Relaxed structures: Pm-3m LaCd(110) on Pm-3m BaZrO3(100)

5 cells of LaCd(110) on 6 of BaZrO3(100), with [1-1-2] along [012]; the film is strained by +1.9% and −3.9% in the plane and +2.0% along its normal. The learned potential PET-MAD placed the film on the substrate, for up to three pairs of terminations. DFT then relaxed up to 6 Å on each side of the interface, with the rest of the substrate held and the rest of the film rigid, and the same atoms of each slab alone.

The interface (30 Ba, 25 Cd, 25 La, 90 O and 30 Zr atoms), relaxed in r2SCAN+rVV10:
200
Lattice="4.1947 8.3894 0 -8.3894 8.3894 0 0 0 46.08" pbc="T T F"
O -2.106 6.287 6.705
O 2.089 6.287 6.705
O -6.301 10.481 6.705
O -2.106 10.481 6.705
O 2.089 10.481 6.705
O -2.106 14.676 6.705
Ba -4.188 4.197 6.855
Ba 0.007 4.197 6.855
Ba -8.383 8.392 6.855
Ba -4.188 8.392 6.855
Ba 0.007 8.392 6.855
Ba -4.188 12.586 6.855
Zr -2.097 2.097 8.747
Zr -6.291 6.291 8.747
Zr -2.097 6.291 8.747
Zr 2.098 6.291 8.747
Zr -6.291 10.486 8.747
Zr -2.097 10.486 8.747
O -0.001 2.091 8.773
O -2.099 4.192 8.772
O 2.095 4.192 8.772
O -4.196 6.285 8.773
O -0.001 6.285 8.773
O -6.294 8.387 8.772
O -2.1 8.387 8.772
O 2.095 8.387 8.772
O -4.196 10.48 8.773
O -0.001 10.48 8.773
O -2.099 12.582 8.772
O -4.196 14.675 8.773
Ba 0 -0.001 10.92
Ba -4.195 4.194 10.92
Ba 0 4.194 10.92
O -2.098 6.29 10.897
O 2.097 6.29 10.897
Ba -4.194 8.389 10.92
Ba 0 8.389 10.92
O -6.292 10.485 10.897
O -2.098 10.485 10.897
O 2.097 10.485 10.897
Ba -4.194 12.583 10.92
O -2.098 14.68 10.897
Zr -2.097 2.097 12.987
O 0 2.097 12.987
O -2.097 4.195 12.987
O 2.097 4.195 12.987
Zr -6.292 6.292 12.987
O -4.195 6.292 12.987
Zr -2.097 6.292 12.987
O 0 6.292 12.987
Zr 2.097 6.292 12.987
O -6.292 8.389 12.987
O -2.097 8.389 12.987
O 2.097 8.389 12.987
Zr -6.292 10.487 12.987
O -4.195 10.487 12.987
Zr -2.097 10.487 12.987
O 0 10.487 12.987
O -2.097 12.584 12.987
O -4.195 14.681 12.987
Ba 0 0 15.084
O -2.097 2.097 15.084
Ba -4.195 4.195 15.084
Ba 0 4.195 15.084
O -6.292 6.292 15.084
O -2.097 6.292 15.084
O 2.097 6.292 15.084
Ba -4.195 8.389 15.084
Ba 0 8.389 15.084
O -6.292 10.487 15.084
O -2.097 10.487 15.084
Ba -4.195 12.584 15.084
Zr -2.097 2.097 17.182
O 0 2.097 17.182
O -2.097 4.195 17.182
O 2.097 4.195 17.182
Zr -6.292 6.292 17.182
O -4.195 6.292 17.182
Zr -2.097 6.292 17.182
O 0 6.292 17.182
Zr 2.097 6.292 17.182
O -6.292 8.389 17.182
O -2.097 8.389 17.182
O 2.097 8.389 17.182
Zr -6.292 10.487 17.182
O -4.195 10.487 17.182
Zr -2.097 10.487 17.182
O 0 10.487 17.182
O -2.097 12.584 17.182
O -4.195 14.681 17.182
Ba 0 0 19.279
O -2.097 2.097 19.279
Ba -4.195 4.195 19.279
Ba 0 4.195 19.279
O -6.292 6.292 19.279
O -2.097 6.292 19.279
O 2.097 6.292 19.279
Ba -4.195 8.389 19.279
Ba 0 8.389 19.279
O -6.292 10.487 19.279
O -2.097 10.487 19.279
Ba -4.195 12.584 19.279
Zr -2.1 2.1 21.378
O -0.001 2.078 21.389
O -2.094 4.193 21.354
O 2.087 4.189 21.357
O -4.197 6.303 21.371
Zr -2.103 6.287 21.372
O -0.001 6.303 21.417
Zr 2.098 6.281 21.363
O -6.302 8.386 21.397
O -2.089 8.387 21.423
O 2.089 8.384 21.434
Zr -6.291 10.489 21.373
O -4.194 10.476 21.388
Zr -2.1 10.49 21.385
O 0 10.474 21.399
O -2.097 12.582 21.37
O -4.194 14.685 21.375
Zr -2.098 14.674 21.376
Ba -0.019 4.172 23.419
Ba -8.383 8.392 23.383
Ba -4.214 8.396 23.406
Ba -0.012 8.409 23.429
Ba -4.182 12.564 23.448
Ba -0.002 12.569 23.432
O -2.084 2.17 23.488
O -2.147 6.215 23.478
O 2.158 6.194 23.467
O -6.275 10.512 23.489
O -2.095 10.54 23.495
O -2.094 14.636 23.495
O -2.327 8.373 25.384
O 2.206 8.379 25.439
O -0.004 6.142 25.47
Zr 2.042 6.316 25.504
O -0.014 2.135 25.595
Zr -2.075 6.326 25.552
O -6.293 8.365 25.556
Zr -2.055 10.412 25.62
Zr -6.32 10.477 25.598
Zr 2.069 10.466 25.597
O 0.006 10.67 25.56
O -4.223 14.579 25.629
Zr -2.106 14.639 25.606
O -2.083 4.216 25.713
O -4.198 6.194 25.712
O -4.195 10.522 25.692
O -2.154 12.545 25.724
O -6.288 12.583 25.723
La 4.059 8.267 27.227
La -4.248 8.386 27.346
La -4.125 4.162 27.375
La 0.031 4.295 27.372
La -4.203 12.547 27.375
Cd -1.405 7.194 28.534
Cd -6.559 10.305 28.708
Cd -1.913 10.27 28.758
Cd -2.178 14.752 28.803
Cd -1.764 2.102 28.85
Cd -4.655 14.039 30.347
Cd 0.755 3.888 30.741
La 1.075 7.329 30.697
La -2.405 5.372 30.912
Cd -4.985 7.561 30.911
Cd 0.659 10.637 30.886
La 0.146 0.49 31.082
Cd -1.989 8.715 31.091
La -4.616 10.862 31.092
La -1.844 12.552 31.199
La -1.139 3.061 33.837
Cd -4.076 4.739 33.837
La 2.216 4.739 33.837
Cd -0.72 6.417 33.837
La -3.656 8.095 33.837
Cd 2.636 8.095 33.837
Cd -6.592 9.773 33.837
La -0.3 9.773 33.837
Cd -3.237 11.451 33.837
La -2.817 14.806 33.837
La 0.115 0.542 36.577
La -2.402 5.575 36.577
La 0.954 7.253 36.577
La -4.919 10.609 36.577
La -1.563 12.287 36.577
Cd 0.538 3.906 36.724
Cd -5.334 7.262 36.724
Cd -1.979 8.94 36.724
Cd 1.377 10.618 36.724
Cd -4.495 13.974 36.724
Cd -4.071 4.735 39.316
Cd -0.716 6.413 39.316
Cd 2.64 8.091 39.316
Cd -6.588 9.768 39.316
Cd -3.232 11.446 39.316
La -1.134 3.052 39.434
La 2.221 4.73 39.434
La -3.651 8.086 39.434
La -0.295 9.764 39.434
La -2.812 14.797 39.434

The strained slab of Pm-3m LaCd(110) alone (25 Cd and 25 La atoms), relaxed in r2SCAN+rVV10:
50
Lattice="4.1947 8.3894 0 -8.3894 8.3894 0 0 0 25.6" pbc="T T F"
La -1.151 2.999 7.281
Cd -4.088 4.677 7.293
La 2.204 4.677 7.281
Cd -0.732 6.355 7.293
La -3.668 8.033 7.281
Cd 2.624 8.033 7.293
Cd -6.604 9.71 7.293
La -0.312 9.711 7.281
Cd -3.249 11.388 7.293
La -2.829 14.744 7.281
La 0.103 0.493 10.03
Cd 0.521 3.848 9.954
La -2.414 5.527 10.03
Cd -5.351 7.204 9.954
La 0.942 7.204 10.03
Cd -1.996 8.882 9.954
La -4.93 10.56 10.03
Cd 1.36 10.56 9.954
La -1.575 12.238 10.03
Cd -4.513 13.916 9.954
La -1.154 3.005 12.797
Cd -4.09 4.683 12.797
La 2.202 4.683 12.797
Cd -0.734 6.361 12.797
La -3.671 8.038 12.797
Cd 2.621 8.038 12.797
Cd -6.607 9.716 12.797
La -0.315 9.716 12.797
Cd -3.251 11.394 12.797
La -2.832 14.75 12.797
La 0.1 0.485 15.537
La -2.417 5.519 15.537
La 0.939 7.197 15.537
La -4.933 10.553 15.537
La -1.578 12.23 15.537
Cd 0.524 3.85 15.684
Cd -5.349 7.206 15.684
Cd -1.993 8.884 15.684
Cd 1.363 10.562 15.684
Cd -4.51 13.918 15.684
Cd -4.086 4.678 18.276
Cd -0.73 6.356 18.276
Cd 2.626 8.034 18.276
Cd -6.603 9.712 18.276
Cd -3.247 11.39 18.276
La -1.149 2.996 18.394
La 2.207 4.674 18.394
La -3.666 8.029 18.394
La -0.31 9.707 18.394
La -2.827 14.741 18.394

The interface (30 Ba, 25 Cd, 25 La, 90 O and 30 Zr atoms), relaxed in r2SCAN+rVV10:
200
Lattice="4.1947 8.3894 0 -8.3894 8.3894 0 0 0 46.08" pbc="T T F"
O 0.002 2.095 6.616
O -2.094 4.192 6.617
O -4.192 6.289 6.616
Zr -2.099 6.288 6.644
O 0.002 6.289 6.616
Zr 2.095 6.288 6.644
O -6.289 8.387 6.617
O -2.094 8.387 6.617
O 2.101 8.387 6.617
Zr -6.294 10.483 6.644
O -4.192 10.484 6.616
Zr -2.099 10.483 6.644
O 0.002 10.484 6.616
Zr 2.096 10.483 6.644
O -6.289 12.582 6.617
O -2.094 12.582 6.617
O -4.192 14.679 6.616
Zr -2.099 14.677 6.644
O -2.095 2.096 8.626
Ba -0.002 4.192 8.551
O -6.29 6.29 8.626
O -2.095 6.29 8.626
O 2.1 6.29 8.626
Ba -4.197 8.387 8.551
Ba -0.002 8.387 8.551
Ba 4.193 8.387 8.551
O -6.29 10.485 8.626
O -2.095 10.485 8.626
Ba -4.197 12.581 8.551
Ba -0.002 12.581 8.551
O 0.001 2.095 10.737
O -2.094 4.194 10.738
O -4.193 6.289 10.737
Zr -2.1 6.291 10.746
O 0.001 6.289 10.737
Zr 2.095 6.291 10.746
O -6.289 8.388 10.738
O -2.094 8.388 10.738
O 2.1 8.388 10.738
Zr -6.294 10.486 10.746
O -4.193 10.484 10.737
Zr -2.1 10.486 10.746
O 0.001 10.484 10.737
Zr 2.095 10.486 10.746
O -6.289 12.583 10.738
O -2.094 12.583 10.738
O -4.193 14.679 10.737
Zr -2.1 14.68 10.746
Ba 0 0 12.821
O -2.097 2.097 12.821
Ba -4.195 4.195 12.821
Ba 0 4.195 12.821
O -6.292 6.292 12.821
O -2.097 6.292 12.821
O 2.097 6.292 12.821
Ba -4.195 8.389 12.821
Ba 0 8.389 12.821
O -6.292 10.487 12.821
O -2.097 10.487 12.821
Ba -4.195 12.584 12.821
Zr -2.097 2.097 14.919
O 0 2.097 14.919
O -2.097 4.195 14.919
O 2.097 4.195 14.919
Zr -6.292 6.292 14.919
O -4.195 6.292 14.919
Zr -2.097 6.292 14.919
O 0 6.292 14.919
Zr 2.097 6.292 14.919
O -6.292 8.389 14.919
O -2.097 8.389 14.919
O 2.097 8.389 14.919
Zr -6.292 10.487 14.919
O -4.195 10.487 14.919
Zr -2.097 10.487 14.919
O 0 10.487 14.919
O -2.097 12.584 14.919
O -4.195 14.681 14.919
Ba 0 0 17.016
O -2.097 2.097 17.016
Ba -4.195 4.195 17.016
Ba 0 4.195 17.016
O -6.292 6.292 17.016
O -2.097 6.292 17.016
O 2.097 6.292 17.016
Ba -4.195 8.389 17.016
Ba 0 8.389 17.016
O -6.292 10.487 17.016
O -2.097 10.487 17.016
Ba -4.195 12.584 17.016
Zr -2.097 2.097 19.113
O 0 2.097 19.113
O -2.097 4.195 19.113
O 2.097 4.195 19.113
Zr -6.292 6.292 19.113
O -4.195 6.292 19.113
Zr -2.097 6.292 19.113
O 0 6.292 19.113
Zr 2.097 6.292 19.113
O -6.292 8.389 19.113
O -2.097 8.389 19.113
O 2.097 8.389 19.113
Zr -6.292 10.487 19.113
O -4.195 10.487 19.113
Zr -2.097 10.487 19.113
O 0 10.487 19.113
O -2.097 12.584 19.113
O -4.195 14.681 19.113
O -2.071 2.144 21.241
Ba -4.182 4.182 21.192
Ba -0.012 4.201 21.189
O -2.13 6.248 21.239
O 2.072 6.314 21.16
O -6.261 6.367 21.222
Ba -4.189 8.393 21.186
Ba -0.001 8.39 21.198
Ba 4.193 8.388 21.184
O -6.321 10.409 21.223
O -2.064 10.462 21.173
Ba -4.194 12.58 21.17
O 2.116 8.398 23.249
O -4.209 10.463 23.221
O -6.291 12.579 23.157
O -2.087 12.586 23.172
O -4.175 14.693 23.231
Zr -6.271 6.28 23.323
O -4.21 6.292 23.345
O -0.037 6.315 23.31
Zr 2.086 6.303 23.282
O -2.11 8.376 23.279
Zr -6.303 10.497 23.332
Zr -2.092 10.467 23.305
O 0.034 10.451 23.347
Zr -2.057 2.073 23.376
O 0.021 2.104 23.352
Zr -2.134 6.308 23.373
O -2.102 4.19 23.451
O -6.293 8.389 23.515
Ba -4.189 12.599 25.062
Ba 0.055 4.33 25.242
Ba -0.033 12.445 25.249
O 2.118 6.238 25.255
Ba 0.005 8.371 25.325
Ba -4.206 8.526 25.336
O -2.167 10.557 25.289
Ba -4.222 16.588 25.313
O -2.208 6.423 25.525
O 2.223 10.317 25.53
O -6.156 10.793 25.473
O -2.18 14.41 25.475
La -5.913 11.29 27.834
La -2.323 13.904 27.834
La -1.463 1.801 27.919
La -2.68 6.518 27.927
Cd -2.507 10.304 28.041
Cd 2.806 6.394 28.287
Cd -6.673 8.46 28.585
Cd -0.06 4.758 28.654
Cd 0.132 11.878 28.666
La 0.033 8.211 28.922
Cd -4.293 12.643 30.686
Cd 0.755 2.526 30.773
Cd -5.112 5.918 30.862
La -4.597 9.201 30.912
La -4.025 16.007 31.141
La -2.151 4.308 31.175
Cd -1.866 7.545 31.238
Cd 1.632 9.525 31.201
La -1.526 10.947 31.172
La 1.308 5.94 31.253
La -0.864 1.612 33.912
Cd -0.445 4.968 33.912
La -3.381 6.645 33.912
Cd 2.911 6.645 33.912
Cd -6.317 8.323 33.912
La -0.025 8.323 33.912
Cd -2.961 10.001 33.912
La -5.898 11.679 33.912
Cd 0.394 11.679 33.912
La -2.542 13.357 33.912
La -2.127 4.126 36.652
La 1.229 5.804 36.652
La -4.644 9.159 36.652
La -1.288 10.837 36.652
La -3.805 15.871 36.652
Cd 0.813 2.457 36.799
Cd -5.059 5.813 36.799
Cd -1.703 7.491 36.799
Cd 1.652 9.169 36.799
Cd -4.22 12.524 36.799
Cd -0.44 4.963 39.391
Cd 2.916 6.641 39.391
Cd -6.313 8.319 39.391
Cd -2.957 9.997 39.391
Cd 0.399 11.675 39.391
La -0.859 1.603 39.51
La -3.376 6.636 39.51
La -0.02 8.314 39.51
La -5.893 11.67 39.51
La -2.537 13.348 39.51
